Relaxed point defects in KGeAc3Te3 (R3m)

Each is one defect in a periodic cell, named by the atoms that it adds and removes. Nearby atoms may have rearranged, and its site needn't be the most stable one. Unless it was free, the lattice is the bulk crystal's, which may come from another functional.

K in place of one Te atom (Ac18Ge6K7Te17, charge +2, atomic moments summing to 0.3 μB), relaxed in r2SCAN+rVV10:
48
Lattice="4.7426 8.2144 0 11.8565 -4.1072 0 2.3713 -1.3691 -15.847" pbc="T T T"
K 16.565 -1.372 -15.816
K 7.077 -0.899 -15.774
K 9.055 2.54 -15.775
K 14.674 2.49 -15.778
Te 9.444 -2.758 -13.855
Te 11.852 1.419 -13.861
Te 9.543 5.443 -13.834
Te 14.213 -2.745 -13.737
Te 16.723 1.307 -13.626
Te 7.018 1.421 -13.536
Ac 11.852 -4.104 -11.827
Ac 4.691 -0.034 -11.778
Ac 9.502 -0.006 -11.825
Ac 14.233 -0.002 -11.837
Ac 11.871 4.105 -11.777
Ac 7.183 4.138 -11.727
Ge 11.847 -1.365 -9.976
Ge 7.117 -1.382 -9.947
Ge 4.728 2.736 -9.921
Ge 9.511 2.724 -9.921
Ge 14.221 2.74 -9.948
Ge 7.107 6.852 -9.902
Ac 9.498 -2.738 -8.409
Ac 14.218 -2.72 -8.388
Ac 7.113 1.363 -8.408
Ac 11.878 1.354 -8.395
Ac 16.589 1.363 -8.391
Ac 9.502 5.479 -8.374
Te 4.736 0.003 -6.151
Te 7.106 4.107 -6.153
Te 11.86 -4.096 -6.138
Te 9.471 -0.002 -6.148
Te 14.2 -0.001 -6.123
Te 11.863 4.103 -6.142
Ac 7.13 -1.346 -4.285
Ac 9.476 2.712 -4.281
Ac 7.083 6.862 -4.28
Ac 11.852 -1.366 -4.158
Ac 4.735 2.743 -4.226
Ac 14.232 2.74 -4.202
Te 9.412 -2.723 -2.382
Te 2.384 1.321 -2.379
Te 7.123 1.363 -2.388
Te 11.812 1.421 -2.384
Te 4.784 5.482 -2.38
K 9.519 5.461 -0.176
K 0.018 0.01 0
K 9.495 -0.01 -0.029

K in place of one Te atom (Ac18Ge6K7Te17, charge -2, atomic moments summing to 0.3 μB), relaxed in r2SCAN+rVV10:
48
Lattice="4.7426 8.2144 0 11.8565 -4.1072 0 2.3713 -1.3691 -15.847" pbc="T T T"
K 2.411 -1.366 -15.84
K 7.097 -1.367 -15.822
K 11.832 -1.368 -15.788
K 4.765 2.706 -15.841
K 9.472 2.744 -15.827
K 14.215 2.747 -15.831
Te 16.624 1.346 -13.751
Te 9.436 -2.737 -13.683
Te 14.243 -2.748 -13.709
Te 7.12 1.368 -13.675
Te 11.851 1.393 -13.672
Te 9.487 5.472 -13.664
Ac 11.832 -4.126 -11.833
Ac 9.481 0.008 -11.756
Ac 14.271 0.01 -11.797
Ac 4.737 0.005 -11.744
Ac 7.111 4.116 -11.736
Ac 11.841 4.116 -11.666
Ge 11.939 -1.427 -10.076
Ge 7.01 6.892 -9.97
Ge 4.743 2.738 -9.918
Ge 7.117 -1.42 -9.795
Ge 9.526 2.752 -9.78
Ge 14.185 2.756 -9.81
Ac 9.746 -2.622 -8.378
Ac 11.906 1.076 -8.382
Ac 9.215 5.66 -8.358
Ac 14.25 -2.723 -8.295
Ac 7.115 1.366 -8.268
Ac 16.569 1.372 -8.29
K 11.817 4.114 -7.152
Te 11.879 -4.113 -6.09
Te 4.73 0.043 -6.083
Te 9.48 -0.009 -6.097
Te 14.253 -0.042 -6.078
Te 7.094 4.106 -6.092
Ac 11.84 -1.35 -4.153
Ac 7.111 -1.446 -4.126
Ac 4.777 2.748 -4.115
Ac 9.575 2.77 -4.128
Ac 14.116 2.771 -4.124
Ac 7.118 6.832 -4.127
Te 7.151 1.349 -2.308
Te 2.374 1.38 -2.315
Te 4.712 5.518 -2.321
Te 9.526 -2.707 -2.244
Te 11.844 1.314 -2.212
Te 9.44 5.502 -2.249

K in place of one Ge atom (Ac18Ge5K7Te18, charge +1), relaxed in r2SCAN+rVV10:
48
Lattice="4.7426 8.2144 0 11.8565 -4.1072 0 2.3713 -1.3691 -15.847" pbc="T T T"
K 11.893 -1.357 -15.786
K 16.541 -1.336 -15.792
K 14.259 2.693 -15.809
K 18.949 2.739 -15.792
K 9.621 2.823 -15.845
Te 9.208 -2.603 -13.882
Te 7.276 1.288 -13.93
Te 11.912 1.375 -13.643
Te 14.231 -2.867 -13.509
Te 16.711 1.41 -13.51
Te 9.349 5.529 -13.502
Ac 11.348 -3.836 -12.007
Ac 5.132 0.143 -11.86
Ac 7.156 3.706 -11.848
Ac 9.559 0.021 -11.704
Ac 14.266 -0.026 -11.713
Ac 11.784 4.099 -11.715
K 6.91 6.969 -10.976
Ge 11.889 -1.453 -9.913
Ge 7.12 -1.391 -9.889
Ge 4.766 2.715 -9.863
Ge 9.534 2.718 -9.855
Ge 14.331 2.741 -9.904
Ac 9.516 -2.758 -8.283
Ac 7.13 1.36 -8.265
Ac 11.905 1.357 -8.316
Ac 9.592 5.418 -8.207
Ac 14.235 -2.603 -8.144
Ac 16.484 1.304 -8.148
Te 11.834 -4.104 -6.086
Te 4.782 -0.005 -6.067
Te 9.539 -0.008 -6.1
Te 7.112 4.097 -6.079
Te 11.868 4.086 -6.081
Te 14.248 -0.009 -6.023
Ac 7.122 6.85 -4.163
Ac 7.159 -1.368 -4.101
Ac 11.858 -1.39 -4.09
Ac 4.777 2.721 -4.064
Ac 9.477 2.712 -4.104
Ac 14.255 2.748 -4.062
Te 2.348 1.371 -2.269
Te 11.843 1.375 -2.274
Te 4.779 5.487 -2.261
Te 9.499 5.48 -2.326
Te 9.487 -2.728 -2.21
Te 7.125 1.351 -2.226
K 4.549 -0.063 -0.104

K in place of one Ge atom (Ac18Ge5K7Te18, charge +3, atomic moments summing to 0.6 μB), relaxed in r2SCAN+rVV10:
48
Lattice="4.7426 8.2144 0 11.8565 -4.1072 0 2.3713 -1.3691 -15.847" pbc="T T T"
K 14.204 -5.461 -15.789
K 11.884 -1.351 -15.769
K 16.523 -1.336 -15.772
K 14.261 2.693 -15.789
Te 7.309 1.265 -13.989
Te 9.212 -2.605 -13.851
Te 11.909 1.378 -13.629
Te 14.232 -2.877 -13.475
Te 16.716 1.407 -13.507
Te 9.344 5.536 -13.517
Ac 11.367 -3.866 -12.006
Ac 5.167 0.152 -11.922
Ac 7.16 3.671 -11.924
Ac 9.573 0.01 -11.73
Ac 14.268 -0.019 -11.736
Ac 11.774 4.109 -11.741
K 7.011 6.903 -10.991
Ge 7.096 -1.382 -9.881
Ge 11.887 -1.441 -9.898
Ge 4.763 2.72 -9.87
Ge 14.306 2.74 -9.883
Ge 9.491 2.754 -9.865
Ac 9.519 -2.754 -8.284
Ac 7.124 1.357 -8.271
Ac 11.873 1.359 -8.331
Ac 14.233 -2.587 -8.169
Ac 16.47 1.297 -8.17
Ac 9.628 5.401 -8.2
Te 11.851 -4.113 -6.075
Te 4.743 0.003 -6.067
Te 9.513 -0.006 -6.092
Te 7.111 4.114 -6.082
Te 11.889 4.084 -6.059
Te 14.223 0.009 -6.026
Ac 7.143 -1.355 -4.085
Ac 11.831 -1.381 -4.065
Ac 9.489 2.712 -4.093
Ac 7.109 6.848 -4.101
Ac 4.767 2.734 -4.031
Ac 14.255 2.753 -4.022
Te 2.347 1.388 -2.274
Te 7.135 1.367 -2.253
Te 11.851 1.37 -2.265
Te 9.509 5.466 -2.331
Te 9.472 -2.719 -2.22
Te 4.772 5.477 -2.235
K 4.556 -0.095 -0.115
K 7.282 4.201 -0.005

K in place of one Ge atom (Ac18Ge5K7Te18, charge +4, atomic moments summing to 0.3 μB), loosely relaxed in r2SCAN+rVV10:
48
Lattice="4.7426 8.2144 0 11.8565 -4.1072 0 2.3713 -1.3691 -15.847" pbc="T T T"
K 14.204 -5.451 -15.79
K 11.878 -1.35 -15.764
K 16.522 -1.343 -15.771
K 14.256 2.701 -15.788
Te 7.339 1.239 -14.025
Te 9.208 -2.603 -13.841
Te 11.909 1.385 -13.631
Te 16.723 1.41 -13.494
Te 9.336 5.538 -13.522
Te 14.232 -2.891 -13.431
Ac 11.368 -3.88 -12.003
Ac 5.195 0.149 -11.975
Ac 7.167 3.638 -11.989
Ac 14.268 -0.008 -11.757
Ac 11.77 4.115 -11.754
Ac 9.606 -0.001 -11.749
K 7.054 6.859 -11.002
Ge 7.08 -1.36 -9.889
Ge 11.888 -1.426 -9.883
Ge 4.765 2.73 -9.879
Ge 14.291 2.739 -9.872
Ge 9.446 2.781 -9.883
Ac 9.523 -2.752 -8.277
Ac 11.851 1.361 -8.337
Ac 14.238 -2.585 -8.194
Ac 16.457 1.29 -8.185
Ac 7.121 1.358 -8.244
Ac 9.669 5.386 -8.171
Te 11.851 -4.111 -6.069
Te 4.731 0.009 -6.073
Te 9.505 -0.003 -6.087
Te 7.11 4.126 -6.091
Te 14.208 0.017 -6.019
Te 11.903 4.075 -6.043
Ac 7.132 -1.345 -4.074
Ac 9.482 2.712 -4.077
Ac 7.107 6.85 -4.084
Ac 11.816 -1.371 -4.034
Ac 4.77 2.738 -4.017
Ac 14.251 2.757 -3.981
Te 2.346 1.391 -2.278
Te 9.509 5.464 -2.332
Te 9.463 -2.713 -2.218
Te 7.132 1.366 -2.245
Te 11.85 1.371 -2.248
Te 4.775 5.476 -2.226
K 4.559 -0.11 -0.136
K 7.292 4.205 -0.019

K in place of one Ac atom (Ac17Ge6K7Te18, charge -2), relaxed in r2SCAN+rVV10:
48
Lattice="4.7426 8.2144 0 11.8565 -4.1072 0 2.3713 -1.3691 -15.847" pbc="T T T"
K 11.862 -1.37 -15.82
K 16.578 -1.364 -15.817
K 14.246 2.715 -15.814
Te 9.482 -2.738 -13.711
Te 14.215 -2.748 -13.701
Te 7.116 1.367 -13.703
Te 11.852 1.369 -13.712
Te 16.607 1.375 -13.696
Te 9.476 5.479 -13.695
Ac 11.852 -4.106 -11.769
Ac 4.746 0.004 -11.77
Ac 9.486 0.001 -11.774
Ac 14.231 -0.002 -11.768
Ac 7.112 4.102 -11.768
Ac 11.854 4.107 -11.766
Ge 7.107 -1.376 -9.913
Ge 11.86 -1.368 -9.913
Ge 4.727 2.741 -9.916
Ge 9.489 2.74 -9.912
Ge 14.226 2.73 -9.909
Ge 7.11 6.844 -9.914
Ac 9.495 -2.737 -8.353
Ac 11.855 1.369 -8.36
Ac 14.236 -2.756 -8.329
Ac 7.106 1.372 -8.335
Ac 16.62 1.372 -8.331
Ac 9.475 5.486 -8.328
Te 11.786 -4.078 -6.14
Te 4.791 0.04 -6.122
Te 9.492 -0.001 -6.076
Te 14.223 0.003 -6.106
Te 7.098 4.042 -6.127
Te 11.855 4.101 -6.095
Ac 7.048 -1.368 -4.127
Ac 11.889 -1.421 -4.117
Ac 4.725 2.749 -4.086
Ac 14.287 2.729 -4.105
Ac 9.45 2.794 -4.128
K 7.117 6.837 -4.082
Te 9.48 -2.727 -2.309
Te 7.122 1.362 -2.285
Te 11.831 1.37 -2.348
Te 2.363 1.484 -2.247
Te 4.634 5.428 -2.24
Te 9.617 5.403 -2.234
K 4.706 -0.013 -0.007
K 7.11 4.145 -0.008
K 4.768 8.201 -0.017

Ac in place of one Te atom (Ac19Ge6K6Te17, charge +1, atomic moments summing to 0.6 μB), loosely relaxed in r2SCAN+rVV10:
48
Lattice="4.7426 8.2144 0 11.8565 -4.1072 0 2.3713 -1.3691 -15.847" pbc="T T T"
K 2.377 -1.36 -15.807
K 7.12 -1.366 -15.801
K 11.863 -1.363 -15.805
K 4.761 2.729 -15.81
K 9.487 2.733 -15.799
K 14.216 2.737 -15.805
Te 9.428 -2.705 -13.652
Te 14.257 -2.739 -13.681
Te 16.636 1.338 -13.717
Te 7.129 1.358 -13.61
Te 11.862 1.384 -13.623
Te 9.483 5.484 -13.623
Ac 11.836 -4.126 -11.9
Ac 14.303 -0.007 -11.81
Ac 4.74 0.016 -11.738
Ac 9.507 0.021 -11.743
Ac 7.108 4.098 -11.733
Ac 11.834 4.12 -11.702
Ge 11.996 -1.458 -10.136
Ge 6.925 6.923 -9.989
Ge 4.778 2.752 -9.859
Ge 9.574 2.784 -9.664
Ge 14.102 2.796 -9.702
Ge 7.1 -1.486 -9.64
Ac 11.937 0.905 -8.355
Ac 14.291 -2.743 -8.311
Ac 9.915 -2.599 -8.345
Ac 16.527 1.375 -8.269
Ac 9.012 5.735 -8.305
Ac 7.133 1.374 -8.215
Ac 11.802 4.106 -7.705
Te 9.537 -0.025 -6.052
Te 11.964 -4.097 -6.045
Te 14.248 -0.099 -6.016
Te 4.709 0.066 -6.025
Te 7.007 4.135 -6.028
Ac 7.121 -1.464 -4.169
Ac 9.561 2.79 -4.201
Ac 14.155 2.806 -4.203
Ac 11.84 -1.383 -4.016
Ac 4.762 2.735 -3.999
Ac 7.123 6.846 -4.021
Te 7.219 1.336 -2.355
Te 11.863 1.401 -2.295
Te 4.682 5.541 -2.29
Te 9.497 5.461 -2.267
Te 9.479 -2.748 -2.235
Te 2.376 1.369 -2.206

Ac in place of one Te atom (Ac19Ge6K6Te17, charge +3), loosely relaxed in r2SCAN+rVV10:
48
Lattice="4.7426 8.2144 0 11.8565 -4.1072 0 2.3713 -1.3691 -15.847" pbc="T T T"
K 16.528 -1.38 -15.812
Ac 11.921 4.066 -15.726
Te 9.408 -2.785 -13.982
Te 11.867 1.462 -13.967
Te 9.638 5.39 -13.981
Te 14.193 -2.738 -13.732
Te 16.759 1.295 -13.59
Te 7.027 1.406 -13.5
Ac 11.876 -4.12 -11.8
Ac 4.68 -0.013 -11.761
Ac 9.477 -0.004 -11.772
Ac 14.258 -0.019 -11.805
Ac 7.179 4.115 -11.699
Ac 11.881 4.097 -11.626
Ge 7.12 -1.375 -9.966
Ge 11.841 -1.363 -9.999
Ge 4.737 2.735 -9.941
Ge 9.509 2.718 -9.939
Ge 14.232 2.738 -9.945
Ge 7.12 6.843 -9.934
Ac 9.507 -2.728 -8.375
Ac 14.227 -2.732 -8.393
Ac 11.862 1.35 -8.375
Ac 7.101 1.369 -8.375
Ac 16.614 1.356 -8.375
Ac 9.497 5.482 -8.359
Te 14.213 -0.002 -6.175
Te 11.905 -4.126 -6.144
Te 4.713 -0.007 -6.143
Te 9.409 0.034 -6.111
Te 7.117 4.128 -6.135
Te 11.839 4.121 -6.149
Ac 14.227 2.754 -4.258
Ac 7.047 -1.38 -4.174
Ac 11.834 -1.354 -4.231
Ac 4.721 2.754 -4.236
Ac 9.48 2.794 -4.167
Ac 7.138 6.828 -4.129
Te 9.464 -2.717 -2.417
Te 2.338 1.39 -2.405
Te 7.106 1.383 -2.368
Te 11.843 1.385 -2.419
Te 4.69 5.495 -2.385
K 9.533 -0.026 -0.112
K 4.65 0.69 -0.064
K 12.576 3.706 -0.087
K 6.453 3.857 -0.05
K 11.874 -4.065 -0.037

Ac in place of one Te atom (Ac19Ge6K6Te17, charge +5), loosely relaxed in r2SCAN+rVV10:
48
Lattice="4.7426 8.2144 0 11.8565 -4.1072 0 2.3713 -1.3691 -15.847" pbc="T T T"
Te 9.543 -2.697 -13.787
Te 14.254 -2.71 -13.792
Te 7.079 1.445 -13.778
Te 16.505 1.378 -13.75
Te 11.79 1.491 -13.777
Ac 11.973 -4.107 -11.885
Ac 9.444 0.04 -11.934
Ac 14.072 -0.002 -11.862
Ac 9.54 5.324 -11.927
Ac 4.668 0.524 -11.66
Ac 12.544 3.841 -11.68
Ac 6.5 3.918 -11.642
Ge 6.992 -1.449 -10.16
Ge 9.466 2.86 -10.126
Ge 7.285 6.745 -10.149
Ge 11.844 -1.377 -9.953
Ge 14.429 2.637 -9.804
Ge 4.62 2.76 -9.669
Ac 9.513 -2.728 -8.354
Ac 11.883 1.339 -8.355
Ac 14.097 -2.774 -8.288
Ac 7.149 1.323 -8.344
Ac 4.835 5.5 -8.202
Ac 9.523 5.462 -8.243
Te 4.731 0.015 -6.169
Te 9.493 0.001 -6.174
Te 11.892 4.08 -6.159
Te 11.844 -4.1 -6.091
Te 14.223 0.001 -6.13
Te 7.147 4.073 -6.121
Ac 7.113 -1.381 -4.16
Ac 11.865 -1.356 -4.094
Ac 4.727 2.735 -4.119
Ac 9.517 2.739 -4.119
Ac 14.227 2.731 -4.093
Ac 7.128 6.848 -4.098
Te 7.128 1.351 -2.374
Te 9.467 -2.712 -2.342
Te 2.374 1.355 -2.284
Te 11.86 1.376 -2.305
Te 4.766 5.477 -2.304
Te 9.494 5.486 -2.314
K 7.097 3.986 -0.163
K 11.704 -4.049 -0.096
K 9.498 0.049 -0.061
K 14.215 0.038 -0.073
K 4.867 0.071 -0.102
K 11.843 4.142 -0.067

Ac in place of one Te atom (Ac19Ge6K6Te17, charge -1), loosely relaxed in r2SCAN+rVV10:
48
Lattice="4.7426 8.2144 0 11.8565 -4.1072 0 2.3713 -1.3691 -15.847" pbc="T T T"
K 14.218 -5.467 -15.825
K 7.121 -1.363 -15.826
K 11.851 -1.362 -15.822
K 4.756 2.72 -15.819
K 9.47 2.721 -15.825
K 14.22 2.743 -15.828
Te 9.433 -2.717 -13.683
Te 14.238 -2.748 -13.695
Te 16.614 1.342 -13.733
Te 11.855 1.387 -13.658
Te 9.475 5.484 -13.663
Te 7.124 1.354 -13.622
Ac 11.825 -4.126 -11.848
Ac 14.287 -0.012 -11.789
Ac 4.722 0.008 -11.729
Ac 9.507 0.012 -11.732
Ac 7.104 4.111 -11.727
Ac 11.82 4.123 -11.716
Ge 11.973 -1.441 -10.124
Ge 6.95 6.908 -10.007
Ge 4.77 2.75 -9.883
Ge 14.118 2.799 -9.757
Ge 7.1 -1.475 -9.699
Ge 9.564 2.779 -9.718
Ac 14.275 -2.737 -8.284
Ac 9.883 -2.598 -8.325
Ac 11.973 0.933 -8.318
Ac 16.531 1.375 -8.264
Ac 9.055 5.754 -8.272
Ac 7.14 1.37 -8.222
Ac 11.783 4.111 -7.675
Te 11.964 -4.1 -6.068
Te 9.535 -0.006 -6.074
Te 7.012 4.133 -6.058
Te 14.259 -0.104 -6.043
Te 4.704 0.093 -6.046
Ac 7.101 -1.467 -4.262
Ac 14.14 2.79 -4.264
Ac 9.567 2.785 -4.204
Ac 11.846 -1.366 -4.087
Ac 7.123 6.838 -4.06
Ac 4.765 2.747 -4.04
Te 7.185 1.311 -2.364
Te 9.47 -2.746 -2.301
Te 11.877 1.376 -2.285
Te 4.679 5.545 -2.304
Te 9.494 5.473 -2.273
Te 2.364 1.374 -2.233

Ac in place of one Te atom (Ac19Ge6K6Te17, charge -3), loosely relaxed in r2SCAN+rVV10:
48
Lattice="4.7426 8.2144 0 11.8565 -4.1072 0 2.3713 -1.3691 -15.847" pbc="T T T"
K 7.085 -1.084 -15.729
K 9.218 2.621 -15.744
K 14.491 2.594 -15.731
Te 9.459 -2.751 -13.772
Te 11.852 1.402 -13.775
Te 14.223 -2.75 -13.746
Te 16.685 1.338 -13.679
Te 9.501 5.466 -13.745
Te 7.041 1.406 -13.6
Ac 11.857 -4.092 -11.767
Ac 9.495 -0.001 -11.755
Ac 14.232 -0.012 -11.769
Ac 11.854 4.111 -11.775
Ac 4.692 -0.012 -11.722
Ac 7.132 4.128 -11.694
Ge 11.865 -1.371 -9.954
Ge 14.235 2.735 -9.959
Ge 7.11 -1.378 -9.943
Ge 4.716 2.748 -9.94
Ge 9.504 2.73 -9.929
Ge 7.093 6.854 -9.897
Ac 9.488 -2.733 -8.34
Ac 14.219 -2.723 -8.32
Ac 7.116 1.367 -8.327
Ac 11.867 1.374 -8.336
Ac 16.58 1.369 -8.329
Ac 9.501 5.474 -8.311
Te 4.735 0.067 -6.246
Te 7.031 4.08 -6.237
Te 11.93 4.064 -6.224
Te 11.86 -4.12 -6.076
Te 9.469 0.005 -6.147
Te 14.232 -0.005 -6.063
Ac 6.986 -1.418 -4.213
Ac 9.464 2.867 -4.223
Ac 7.306 6.736 -4.18
Ac 11.803 -1.335 -4.117
Ac 4.824 2.676 -4.085
Ac 14.194 2.775 -4.108
Te 2.343 1.388 -2.356
Te 9.501 -2.72 -2.288
Te 7.163 1.346 -2.253
Te 11.839 1.374 -2.303
Te 4.713 5.474 -2.333
Ac 9.514 5.481 -1.879
K 0.044 -0.012 -0.029
K 9.472 0.008 -0.022
K 14.207 -0.001 -0.004

Ac in place of one Te atom (Ac19Ge6K6Te17, charge +2, atomic moments summing to 0.3 μB), loosely relaxed in r2SCAN+rVV10:
48
Lattice="4.7426 8.2144 0 11.8565 -4.1072 0 2.3713 -1.3691 -15.847" pbc="T T T"
K 16.523 -1.38 -15.84
Ac 11.912 4.057 -15.753
Te 9.4 -2.783 -13.988
Te 11.866 1.462 -13.967
Te 9.642 5.387 -13.979
Te 14.194 -2.743 -13.747
Te 16.763 1.292 -13.607
Te 7.025 1.406 -13.513
Ac 11.871 -4.122 -11.8
Ac 9.47 -0.008 -11.766
Ac 14.258 -0.016 -11.805
Ac 4.681 -0.001 -11.746
Ac 7.164 4.108 -11.685
Ac 11.877 4.098 -11.631
Ge 7.128 -1.378 -9.959
Ge 11.847 -1.366 -10.002
Ge 14.231 2.736 -9.961
Ge 4.733 2.737 -9.94
Ge 9.512 2.721 -9.943
Ge 7.12 6.842 -9.935
Ac 9.515 -2.732 -8.353
Ac 14.229 -2.735 -8.381
Ac 11.857 1.35 -8.362
Ac 7.098 1.37 -8.358
Ac 16.61 1.363 -8.371
Ac 9.494 5.482 -8.336
Te 4.718 0.023 -6.152
Te 14.211 0.002 -6.174
Te 7.084 4.113 -6.15
Te 11.872 4.102 -6.17
Te 11.935 -4.138 -6.128
Te 9.404 0.051 -6.095
Ac 14.247 2.758 -4.253
Ac 7.005 -1.408 -4.169
Ac 11.824 -1.351 -4.232
Ac 4.717 2.752 -4.215
Ac 9.47 2.881 -4.146
Ac 7.233 6.767 -4.075
Te 9.47 -2.717 -2.416
Te 2.328 1.388 -2.41
Te 7.09 1.384 -2.374
Te 11.84 1.398 -2.427
Te 4.686 5.491 -2.385
K 11.883 -4.075 -0.051
K 9.523 -0.019 -0.127
K 4.645 0.684 -0.08
K 12.569 3.715 -0.097
K 6.452 3.859 -0.068

Ac in place of one Te atom (Ac19Ge6K6Te17, charge +4, atomic moments summing to 0.2 μB), loosely relaxed in r2SCAN+rVV10:
48
Lattice="4.7426 8.2144 0 11.8565 -4.1072 0 2.3713 -1.3691 -15.847" pbc="T T T"
K 16.53 -1.382 -15.804
Ac 11.925 4.055 -15.664
Te 9.406 -2.794 -13.966
Te 11.862 1.459 -13.955
Te 9.644 5.387 -13.975
Te 14.187 -2.738 -13.727
Te 16.774 1.289 -13.571
Te 7.024 1.409 -13.476
Ac 11.886 -4.125 -11.801
Ac 4.672 -0.012 -11.76
Ac 9.476 -0.001 -11.764
Ac 14.263 -0.021 -11.815
Ac 7.186 4.114 -11.684
Ac 11.874 4.097 -11.609
Ge 7.118 -1.376 -9.96
Ge 11.842 -1.357 -9.999
Ge 4.735 2.732 -9.935
Ge 9.511 2.712 -9.923
Ge 14.232 2.738 -9.945
Ge 7.115 6.847 -9.922
Ac 9.505 -2.735 -8.396
Ac 14.223 -2.724 -8.39
Ac 11.883 1.348 -8.377
Ac 7.091 1.372 -8.383
Ac 16.609 1.352 -8.379
Ac 9.493 5.486 -8.355
Te 11.867 -4.097 -6.162
Te 9.448 0.014 -6.161
Te 14.207 -0.001 -6.161
Te 11.837 4.127 -6.151
Te 4.714 -0.005 -6.139
Te 7.116 4.124 -6.139
Ac 7.128 -1.332 -4.266
Ac 9.476 2.709 -4.267
Ac 11.85 -1.355 -4.189
Ac 4.724 2.757 -4.228
Ac 14.208 2.753 -4.241
Ac 7.046 6.879 -4.241
Te 9.428 -2.706 -2.415
Te 2.356 1.355 -2.393
Te 7.125 1.382 -2.378
Te 11.811 1.409 -2.408
Te 4.716 5.51 -2.389
K 9.526 -0.029 -0.105
K 12.595 3.7 -0.059
K 11.875 -4.067 -0.031
K 4.672 0.693 -0.033
K 6.435 3.854 -0.032

Ac in place of one Ge atom (Ac19Ge5K6Te18, charge +1), loosely relaxed in r2SCAN+rVV10:
48
Lattice="4.7426 8.2144 0 11.8565 -4.1072 0 2.3713 -1.3691 -15.847" pbc="T T T"
K 11.846 -1.36 -15.784
K 16.542 -1.328 -15.762
K 14.252 2.71 -15.814
K 9.649 2.833 -15.839
Te 7.299 1.279 -14.003
Te 9.149 -2.609 -13.931
Te 11.943 1.369 -13.641
Te 14.208 -2.873 -13.509
Te 16.674 1.439 -13.535
Te 9.308 5.578 -13.535
Ac 11.258 -3.765 -11.945
Ac 5.225 0.178 -11.847
Ac 7.226 3.606 -11.831
Ac 9.548 0.012 -11.711
Ac 14.275 -0.021 -11.684
Ac 11.766 4.107 -11.695
Ac 6.969 6.873 -11.327
Ge 7.173 -1.399 -9.881
Ge 11.891 -1.388 -9.893
Ge 4.801 2.742 -9.859
Ge 9.524 2.674 -9.873
Ge 14.257 2.749 -9.878
Ac 9.508 -2.747 -8.282
Ac 7.162 1.335 -8.267
Ac 11.908 1.353 -8.284
Ac 9.558 5.431 -8.284
Ac 14.229 -2.64 -8.221
Ac 16.506 1.332 -8.192
Te 11.856 -4.102 -6.072
Te 4.75 -0.021 -6.094
Te 9.512 0.008 -6.086
Te 14.231 -0.02 -6.07
Te 7.119 4.101 -6.103
Te 11.863 4.098 -6.094
Ac 7.114 6.833 -4.164
Ac 7.134 -1.36 -4.123
Ac 11.84 -1.371 -4.112
Ac 4.77 2.724 -4.099
Ac 9.487 2.726 -4.123
Ac 14.243 2.742 -4.089
Te 9.477 -2.735 -2.264
Te 2.339 1.376 -2.321
Te 7.133 1.375 -2.265
Te 11.852 1.369 -2.276
Te 4.775 5.469 -2.271
Te 9.502 5.48 -2.323
K 4.516 -0.047 -0.137
K 16.548 4.113 -0.012

Ac in place of one Ge atom (Ac19Ge5K6Te18, charge +3), loosely relaxed in r2SCAN+rVV10:
48
Lattice="4.7426 8.2144 0 11.8565 -4.1072 0 2.3713 -1.3691 -15.847" pbc="T T T"
K 11.884 -1.34 -15.83
K 9.641 2.771 -15.8
K 7.127 6.825 -15.82
K 16.527 -1.303 -15.724
Te 8.909 -2.412 -14.151
Te 7.197 1.37 -13.829
Te 12.011 1.306 -13.575
Te 9.354 5.523 -13.537
Te 14.135 -3.007 -13.39
Te 16.784 1.538 -13.396
Ac 10.981 -3.708 -12.415
Ac 9.544 0.031 -11.765
Ac 5.095 0.052 -11.784
Ac 11.757 4.098 -11.775
Ac 14.38 -0.109 -11.684
Ac 7.222 3.8 -11.737
Ac 13.364 -4.911 -10.637
Ge 12.037 -1.686 -9.965
Ge 14.556 2.71 -9.972
Ge 7.231 -1.437 -9.906
Ge 9.608 2.677 -9.873
Ge 4.854 2.673 -9.846
Ac 11.999 1.294 -8.397
Ac 9.603 -2.822 -8.298
Ac 9.571 5.443 -8.3
Ac 7.208 1.299 -8.236
Ac 2.477 1.515 -8.012
Ac 4.682 5.321 -8.025
Te 11.875 -4.125 -6.062
Te 9.572 -0.017 -6.141
Te 7.181 4.07 -6.073
Te 11.917 4.052 -6.127
Te 4.819 -0.034 -6.046
Te 14.241 0.007 -5.982
Ac 7.187 -1.401 -4.093
Ac 11.818 -1.388 -4.104
Ac 9.55 2.707 -4.096
Ac 7.132 6.831 -4.115
Ac 4.813 2.72 -4.022
Ac 14.287 2.752 -4.04
Te 2.301 1.421 -2.361
Te 7.169 1.339 -2.273
Te 11.884 1.357 -2.257
Te 9.518 5.472 -2.329
Te 9.495 -2.743 -2.197
Te 4.795 5.463 -2.232
K 4.331 0.102 -0.206
K 11.827 4.074 -0.021

Ac in place of one Ge atom (Ac19Ge5K6Te18, charge +5, atomic moments summing to 0.6 μB), relaxed in r2SCAN+rVV10:
48
Lattice="4.7426 8.2144 0 11.8565 -4.1072 0 2.3713 -1.3691 -15.847" pbc="T T T"
K 11.844 -1.321 -15.817
K 16.548 -1.313 -15.757
K 9.689 2.826 -15.831
K 7.114 6.828 -15.841
Te 8.878 -2.418 -14.069
Te 7.301 1.363 -13.93
Te 12.002 1.342 -13.584
Te 14.159 -2.999 -13.424
Te 16.81 1.53 -13.368
Te 9.25 5.578 -13.441
Ac 10.975 -3.735 -12.359
Ac 5.221 0.104 -11.888
Ac 9.59 0.026 -11.771
Ac 7.207 3.702 -11.773
Ac 11.715 4.104 -11.774
Ac 14.354 -0.103 -11.73
Ac 13.537 -4.914 -10.804
Ge 12.024 -1.679 -9.987
Ge 14.513 2.701 -9.969
Ge 7.204 -1.423 -9.896
Ge 4.773 2.611 -9.839
Ge 9.566 2.672 -9.849
Ac 11.986 1.29 -8.394
Ac 9.599 -2.829 -8.296
Ac 7.196 1.278 -8.214
Ac 9.657 5.388 -8.249
Ac 16.532 1.219 -8.093
Ac 14.302 -2.563 -8.001
Te 4.782 -0.039 -6.059
Te 9.575 -0.024 -6.135
Te 11.936 4.033 -6.108
Te 7.166 4.091 -6.093
Te 11.871 -4.147 -6.042
Te 14.236 0.041 -5.978
Ac 7.173 -1.388 -4.084
Ac 9.535 2.709 -4.078
Ac 7.129 6.824 -4.059
Ac 11.803 -1.372 -4.045
Ac 4.808 2.725 -3.996
Ac 14.264 2.761 -3.96
Te 2.308 1.418 -2.354
Te 7.162 1.343 -2.28
Te 9.539 5.467 -2.333
Te 9.484 -2.721 -2.195
Te 11.87 1.354 -2.239
Te 4.787 5.453 -2.215
K 4.368 0.075 -0.236
K 11.826 4.088 -0.019
